Relaxed point defects in Pd6Ag3Te (P21/m)

Each is one defect in a periodic cell, named by the atoms that it adds and removes. Nearby atoms may have rearranged, and its site needn't be the most stable one. Unless it was free, the lattice is the bulk crystal's, which may come from another functional.

One interstitial H atom (Ag12HPd24Te4), relaxed in r2SCAN with the lattice free:
41
Lattice="-0.0006 -8.1518 0.0024 -8.9142 -8.1525 -0.0023 0.5273 -12.225 -9.083" pbc="T T T"
Pd -6.149 -23.436 -9.043
Pd -6.149 -19.354 -9.047
Ag -0.011 -19.362 -8.181
Ag -0.009 -15.277 -8.184
Te -4.763 -21.395 -7.831
Te -4.765 -17.32 -7.828
Pd -2.849 -19.369 -7.416
Pd -2.84 -15.272 -7.41
Pd -7.291 -21.389 -7.192
Pd -7.295 -17.325 -7.196
Ag -1.1 -17.335 -6.421
Ag -1.047 -13.236 -6.385
Pd -5.532 -19.363 -6.235
Pd -5.524 -15.276 -6.237
Pd -8.18 -15.264 -5.458
Pd -8.186 -19.366 -5.438
Pd -3.73 -17.322 -5.426
Pd -3.725 -13.247 -5.428
H -8.34 -16.969 -5.15
Ag -1.941 -15.279 -4.622
Ag -1.945 -11.215 -4.624
Ag -6.426 -13.241 -4.468
Ag -6.372 -17.332 -4.431
Pd -4.635 -15.272 -3.665
Pd -0.179 -13.242 -3.656
Pd -4.634 -11.221 -3.665
Pd -0.185 -9.193 -3.643
Pd -2.822 -13.247 -2.86
Pd -2.844 -9.172 -2.861
Ag -7.322 -15.274 -2.704
Ag -7.32 -11.223 -2.7
Pd -1.082 -11.208 -1.891
Pd -1.079 -7.133 -1.895
Pd -5.524 -13.248 -1.677
Pd -5.535 -9.17 -1.664
Te -3.61 -11.211 -1.266
Te -3.606 -7.134 -1.268
Ag -8.374 -13.248 -0.915
Ag -8.366 -9.171 -0.914
Pd -2.244 -5.094 -0.052
Pd -2.235 -9.173 -0.045

One interstitial B atom (Ag24BPd48Te8), relaxed in r2SCAN with the lattice free:
81
Lattice="8.9434 8.1389 0.0272 -0.5068 -8.1389 9.0869 16.8732 -16.2779 18.2283" pbc="T T T"
Pd 1.107 -1.009 1.915
Ag 7.378 3.048 2.731
Pd 0.218 -3.053 3.669
Pd 4.64 -0.976 3.66
Ag 6.464 1.015 4.476
Ag 10.898 3.04 4.657
Pd 3.714 -3.053 5.436
Pd 8.241 -1.021 5.452
Pd 5.542 -5.075 6.238
Pd 5.542 -1.03 6.238
Ag 10.024 1.017 6.414
Pd 7.364 -3.053 7.266
Pd 2.851 -5.082 7.411
Pd 11.854 -0.983 7.47
Te 4.744 -3.053 7.848
Te 13.772 1.04 7.869
Ag 9 -5.098 8.231
Ag 9 -1.007 8.231
Pd 1.732 -7.106 9.135
Pd 6.213 -5.057 9.059
Pd 15.136 -0.999 9.074
Pd 10.698 -3.053 9.209
Ag 7.898 -7.112 10.021
Ag 7.918 -3.053 10.066
Te 3.117 -9.138 10.346
Te 12.06 -5.107 10.374
Pd 13.982 -3.053 10.745
Pd 5.058 -7.1 10.767
Pd 9.522 -9.161 10.997
Pd 9.544 -5.096 11.03
Ag 6.836 -9.136 11.779
Ag 15.78 -5.108 11.806
Pd 11.286 -7.144 11.978
Pd 11.314 -3.053 11.987
Pd 8.641 -11.192 12.702
Pd 13.124 -9.156 12.782
Pd 8.633 -7.142 12.77
Pd 13.077 -5.129 12.775
Ag 5.797 -11.192 13.448
Ag 14.9 -7.12 13.591
Ag 10.428 -9.156 13.745
Ag 19.371 -5.088 13.772
B 7.755 -11.192 14.498
Pd 12.248 -11.192 14.535
Pd 16.671 -9.14 14.564
Pd 12.198 -7.125 14.553
Pd 16.677 -5.084 14.566
Pd 14.023 -13.238 15.351
Pd 14.023 -9.145 15.351
Ag 18.461 -7.123 15.528
Ag 9.682 -11.192 15.595
Pd 15.771 -11.192 16.309
Pd 15.787 -7.101 16.322
Pd 11.347 -13.261 16.557
Pd 20.231 -9.162 16.552
Te 13.256 -11.192 16.943
Te 22.208 -7.145 16.983
Ag 17.401 -13.232 17.305
Ag 17.401 -9.152 17.305
Pd 10.169 -15.277 18.25
Pd 14.629 -13.245 18.161
Pd 23.593 -9.187 18.2
Pd 19.1 -11.192 18.272
Ag 16.335 -15.271 19.135
Ag 16.315 -11.192 19.096
Te 11.556 -17.303 19.47
Te 20.499 -13.219 19.497
Pd 13.495 -15.283 19.881
Pd 22.454 -11.192 19.924
Pd 17.959 -13.222 20.111
Ag 15.308 -17.292 20.932
Pd 19.723 -15.239 21.092
Pd 19.754 -11.192 21.092
Pd 17.07 -15.241 21.884
Pd 21.561 -13.227 21.896
Ag 14.423 -19.33 22.674
Ag 18.827 -17.284 22.858
Pd 20.634 -15.258 23.667
Pd 25.108 -13.243 23.679
Ag 17.921 -19.33 24.61
Pd 24.223 -15.283 25.436

One interstitial F atom (Ag24FPd48Te8), relaxed in r2SCAN with the lattice free:
81
Lattice="8.9046 8.2047 -0.0603 -0.5943 -8.2047 9.1081 16.6206 -16.4093 18.0957" pbc="T T T"
Pd 1.119 -1.015 1.876
Ag 7.351 3.054 2.683
Pd 0.184 -3.051 3.639
Pd 4.604 -1.015 3.65
Ag 6.401 1.031 4.416
Ag 10.839 3.104 4.537
Pd 8.166 -1.015 5.334
Pd 3.702 -3.051 5.374
Pd 5.544 -5.133 6.174
Pd 5.527 -1.015 6.231
Ag 9.967 1.075 6.279
Pd 7.296 -3.099 7.077
Pd 11.795 -1.015 7.302
Pd 2.815 -5.076 7.398
Te 4.744 -3.128 7.726
Te 13.644 1.038 7.716
Ag 9.12 -1.015 7.955
Ag 8.877 -5.11 8.114
Pd 14.974 -1.015 8.95
Pd 6.087 -5.11 9.01
Pd 10.621 -3.083 9.04
Pd 1.716 -7.152 9.1
Ag 7.74 -7.149 9.963
Ag 7.804 -3.118 9.965
Te 3.042 -9.22 10.349
Te 11.936 -5.13 10.278
Pd 4.918 -7.152 10.728
Pd 13.822 -3.083 10.667
Pd 9.407 -5.128 10.925
Pd 9.216 -9.22 10.989
Ag 15.661 -5.084 11.731
Ag 6.635 -9.22 11.772
Pd 11.12 -7.165 11.881
Pd 11.131 -3.068 11.858
Pd 12.936 -9.22 12.611
Pd 8.471 -11.279 12.718
Pd 8.471 -7.161 12.718
Pd 12.931 -5.092 12.698
Ag 5.807 -11.266 13.524
Ag 14.748 -7.174 13.491
Ag 19.149 -5.134 13.585
Ag 10.249 -9.22 13.666
Pd 12.038 -11.276 14.426
Pd 16.489 -9.22 14.428
Pd 12.038 -7.164 14.426
Pd 16.501 -5.141 14.42
Pd 13.854 -13.307 15.222
Pd 13.837 -9.22 15.212
Ag 9.373 -11.31 15.387
Ag 18.235 -7.178 15.355
Pd 15.576 -11.268 16.208
Pd 15.576 -7.171 16.208
Pd 11.125 -13.364 16.446
Pd 20 -9.22 16.38
Te 21.958 -7.107 16.714
Te 13.05 -11.273 16.824
Ag 17.187 -13.33 17.162
Ag 17.155 -9.22 17.174
Pd 14.397 -13.329 18.058
Pd 18.82 -11.275 18.108
Pd 9.915 -15.369 18.168
Pd 22.208 -9.22 18.362
Ag 16.115 -15.322 19.013
Ag 16.05 -11.291 19.011
Te 20.246 -13.31 19.326
Te 11.042 -17.425 19.432
Pd 22.189 -11.442 19.89
Pd 13.284 -15.202 19.95
Pd 17.718 -13.312 19.973
Ag 15.019 -17.425 20.816
Pd 19.441 -15.372 20.906
Pd 19.43 -11.275 20.929
Pd 16.804 -15.389 21.735
Pd 21.242 -13.348 21.745
Ag 14.154 -19.47 22.599
Ag 18.539 -17.425 22.697
Pd 20.322 -15.389 23.47
Pd 24.811 -13.299 23.468
Ag 17.641 -19.466 24.463
Pd 23.916 -15.341 25.173
F 23.711 -17.425 27.037

One interstitial O atom (Ag24OPd48Te8), relaxed in r2SCAN with the lattice free:
81
Lattice="8.868 -8.1804 -0.0143 -0.5445 -8.1798 9.1181 -18.8313 -16.3665 18.2574" pbc="T T T"
Te 3.484 -5.161 1.243
Pd 5.521 -7.161 1.665
Pd 2.812 -7.157 2.848
Pd 4.622 -9.195 3.625
Ag 6.397 -11.245 4.461
Ag 1.915 -9.201 4.591
Pd 3.662 -11.255 5.304
Pd -0.714 -9.192 5.477
Pd -0.725 -5.097 5.457
Pd 5.491 -13.261 6.268
Ag 0.996 -11.255 6.365
Ag 1.052 -7.163 6.383
Pd -1.587 -7.179 7.226
Pd 2.739 -13.286 7.336
Pd -1.642 -11.248 7.271
Te -4.13 -7.124 7.854
Ag -0.042 -13.304 8.198
Ag 0.013 -9.218 8.208
Pd 1.654 -15.338 9.119
Pd -2.819 -13.299 9.077
Pd 1.656 -11.274 9.138
Pd -2.789 -9.198 9.096
Ag -1.113 -15.347 10.014
Ag -1.105 -11.246 10.047
Te 3.073 -17.376 10.337
Te -5.785 -13.31 10.382
Pd -3.893 -15.344 10.831
Pd -3.9 -11.247 10.806
Pd 0.552 -17.358 10.979
Pd 0.47 -13.302 11.026
Ag -2.151 -13.293 11.847
Ag -2.046 -17.285 11.901
Pd -6.619 -11.248 11.903
Pd -6.589 -15.354 11.971
Pd -0.363 -19.423 12.752
Pd -0.354 -15.301 12.798
Pd -4.806 -13.299 12.793
Pd -4.78 -17.344 12.872
Ag -3.016 -15.306 13.649
Ag -2.968 -19.407 13.707
Ag -7.514 -13.303 13.703
Ag -7.479 -17.393 13.752
Pd -5.705 -19.432 14.539
Pd -10.139 -17.391 14.566
Pd -5.726 -15.312 14.569
Pd -10.138 -13.302 14.585
Pd -3.916 -21.474 15.343
Pd -3.918 -17.362 15.415
Ag -8.406 -19.422 15.508
Ag -8.409 -15.354 15.505
Pd -11.063 -15.341 16.337
Pd -11.09 -19.443 16.375
Pd -6.591 -21.47 16.513
Pd -6.618 -17.372 16.539
Te -4.723 -19.426 16.953
Te -13.592 -15.332 16.951
Ag -9.342 -21.499 17.293
Ag -9.457 -17.39 17.318
Pd -11.929 -21.656 18.204
Pd -7.711 -19.428 18.23
Pd -12.27 -17.397 18.202
Pd -7.632 -23.565 18.256
O -13.621 -20.442 18.634
Ag -10.477 -19.407 19.148
Ag -10.386 -23.621 19.168
Te -6.276 -25.603 19.545
Pd -8.821 -25.625 20.146
Pd -8.868 -21.489 20.094
Pd -13.144 -19.217 20.255
Ag -11.515 -25.575 20.964
Ag -11.504 -21.475 20.982
Pd -15.979 -19.471 21.092
Pd -9.777 -27.62 21.917
Pd -9.765 -23.536 21.898
Pd -14.207 -21.475 21.875
Ag -12.425 -23.51 22.7
Ag -16.892 -21.47 22.889
Pd -15.12 -23.531 23.66
Pd -13.321 -25.545 24.439
Pd -16.049 -25.606 25.63
Te -14.208 -27.54 25.902

One interstitial S atom (Ag24Pd48STe8), relaxed in r2SCAN with the lattice free:
81
Lattice="8.9298 8.1895 0.0276 -0.5057 -8.1895 9.1388 16.8482 -16.379 18.3328" pbc="T T T"
Pd 1.097 -1.023 1.877
Ag 7.4 3.062 2.761
Pd 0.22 -3.085 3.671
Pd 4.709 -1.038 3.687
Ag 6.521 1.009 4.496
Ag 10.9 3.071 4.681
Pd 3.771 -3.059 5.47
Pd 8.249 -1.05 5.49
Pd 5.581 -5.172 6.239
Pd 5.595 -1.05 6.268
Ag 9.977 1.009 6.464
Pd 7.362 -3.083 7.272
Pd 2.887 -5.144 7.438
Pd 11.817 -1.028 7.466
Te 4.84 -3.141 7.859
Te 13.677 1.009 7.904
Ag 8.974 -1.028 8.244
Ag 9.033 -5.089 8.311
Pd 6.215 -5.148 9.132
Pd 1.754 -7.181 9.169
Pd 10.697 -3.042 9.211
Pd 15.145 -1.025 9.16
Ag 7.92 -3.103 10.088
Ag 7.939 -7.181 10.22
Te 3.153 -9.209 10.423
Te 12.067 -5.086 10.42
Pd 5.114 -7.181 10.852
Pd 14.004 -3.044 10.855
Pd 9.574 -9.232 11.111
Pd 9.574 -5.129 11.111
Ag 6.895 -9.234 11.9
Ag 15.766 -5.082 11.856
Pd 11.254 -3.017 12.032
Pd 11.397 -7.181 12.057
Pd 8.644 -11.276 12.837
Pd 13.014 -9.404 12.834
Pd 13.014 -4.957 12.834
Pd 8.703 -7.181 12.888
Ag 14.412 -7.181 13.153
Ag 5.972 -11.254 13.649
Ag 10.395 -9.243 13.82
Ag 19.364 -5.137 13.847
S 16.32 -7.181 14.542
Pd 12.196 -11.303 14.637
Pd 16.719 -9.371 14.685
Pd 12.096 -7.181 14.654
Pd 16.719 -4.991 14.685
Pd 14.019 -13.312 15.435
Pd 14.005 -9.189 15.405
Ag 9.544 -11.235 15.603
Ag 18.611 -7.181 15.729
Pd 15.786 -11.278 16.439
Pd 11.349 -13.285 16.652
Pd 20.279 -9.266 16.679
Pd 15.826 -7.181 16.724
Te 13.264 -11.22 17.025
Te 22.145 -7.181 16.975
Ag 17.399 -13.334 17.41
Ag 17.457 -9.272 17.478
Pd 14.63 -13.261 18.244
Pd 23.559 -9.29 18.271
Pd 10.218 -15.37 18.412
Pd 19.121 -11.32 18.378
Ag 16.281 -15.37 19.186
Ag 16.344 -11.259 19.254
Te 11.562 -17.465 19.559
Te 20.507 -13.342 19.617
Pd 13.387 -15.37 19.66
Pd 22.428 -11.317 20.021
Pd 17.945 -13.339 20.21
Ag 15.26 -17.469 20.995
Pd 19.769 -15.37 21.178
Pd 19.678 -11.344 21.198
Pd 17.122 -15.37 21.877
Pd 21.557 -13.323 22.02
Ag 14.396 -19.486 22.816
Ag 18.858 -17.414 22.986
Pd 20.664 -15.37 23.731
Pd 25.097 -13.312 23.823
Ag 17.968 -19.506 24.77
Pd 24.169 -15.37 25.575

One interstitial He atom (Ag24HePd48Te8), relaxed in r2SCAN with the lattice free:
81
Lattice="8.9138 8.1862 -0.0298 -0.5607 -8.1896 9.1135 16.7013 -16.3738 18.1781" pbc="T T T"
Pd 1.116 -1.056 1.894
Ag 7.308 3.042 2.729
Pd 0.194 -3.075 3.681
Pd 4.684 -1.032 3.802
Ag 6.459 0.997 4.506
Ag 10.868 3.075 4.572
Pd 3.76 -3.09 5.427
Pd 8.194 -1.043 5.452
Pd 5.543 -5.133 6.241
Pd 5.57 -1.04 6.321
Ag 9.889 1.091 6.313
Pd 11.665 -0.757 7.07
Pd 7.288 -3.098 7.255
Pd 2.84 -5.141 7.411
Te 4.741 -3.096 7.834
Te 13.598 0.982 7.766
Ag 8.79 -5.247 8.158
Ag 8.905 -1.028 8.185
He 11.731 -2.324 8.404
Pd 15.007 -1.029 9.044
Pd 6.026 -5.178 9.085
Pd 1.732 -7.195 9.153
Pd 10.197 -3.274 9.251
Ag 7.786 -7.203 10.007
Ag 7.662 -3.106 10.087
Te 11.918 -5.089 10.324
Te 3.164 -9.125 10.587
Pd 13.902 -3.094 10.745
Pd 5.017 -7.181 10.864
Pd 9.449 -9.226 10.952
Pd 9.382 -5.184 11.026
Ag 6.785 -9.247 11.831
Ag 15.702 -5.125 11.797
Pd 11.203 -7.16 11.902
Pd 11.203 -3.066 11.931
Pd 8.529 -7.193 12.735
Pd 13.015 -5.105 12.719
Pd 8.537 -11.275 12.759
Pd 12.993 -9.227 12.764
Ag 14.788 -7.173 13.544
Ag 5.895 -11.278 13.61
Ag 10.26 -9.218 13.627
Ag 19.2 -5.113 13.725
Pd 12.108 -7.118 14.42
Pd 16.554 -9.22 14.505
Pd 16.532 -5.141 14.516
Pd 12.079 -11.273 14.583
Pd 13.912 -13.342 15.32
Pd 13.88 -9.255 15.32
Ag 9.368 -11.268 15.495
Ag 18.288 -7.186 15.452
Pd 15.791 -11.274 16.234
Pd 15.578 -7.237 16.267
Pd 11.147 -13.343 16.529
Pd 20.099 -9.218 16.497
Te 13.39 -11.366 16.912
Te 21.998 -7.171 16.933
Ag 17.307 -13.331 17.275
Ag 17.275 -9.211 17.256
Pd 10.036 -15.369 18.232
Pd 14.567 -13.364 18.172
Pd 18.981 -11.272 18.217
Pd 23.362 -9.212 18.175
Ag 16.214 -15.389 19.122
Ag 16.191 -11.265 19.089
Te 11.425 -17.411 19.474
Te 20.331 -13.317 19.455
Pd 13.349 -15.345 19.881
Pd 22.201 -11.274 19.884
Pd 17.801 -13.31 20.085
Ag 15.132 -17.397 20.928
Pd 19.522 -15.335 21.089
Pd 19.545 -11.279 21.062
Pd 16.891 -15.356 21.855
Pd 21.34 -13.326 21.868
Ag 14.218 -19.456 22.662
Ag 18.652 -17.407 22.818
Pd 20.435 -15.357 23.643
Pd 24.903 -13.304 23.583
Ag 17.822 -19.457 24.559
Pd 23.982 -15.359 25.409
